Relaxed crystal structures

Hf4AlC2 (Cmcm), relaxed in PBEsol:
{"group": "Cmcm", "cell": {"a": 3.346, "b": 11.175, "c": 11.714}, "sites": [["Hf", "4a", 0, 0, 0], ["Hf", "4c", 0, 0.4181, 0.25], ["Hf", "8f", 0, 0.2606, 0.6054], ["Al", "4c", 0, 0.1096, 0.25], ["C", "8f", 0, 0.3644, 0.0597]]}

HfSe (Fm-3m), relaxed in r2SCAN:
{"group": "Fm-3m", "cell": {"a": 5.403}, "sites": [["Hf", "4a", 0, 0, 0], ["Se", "4b", 0.5, 0.5, 0.5]]}
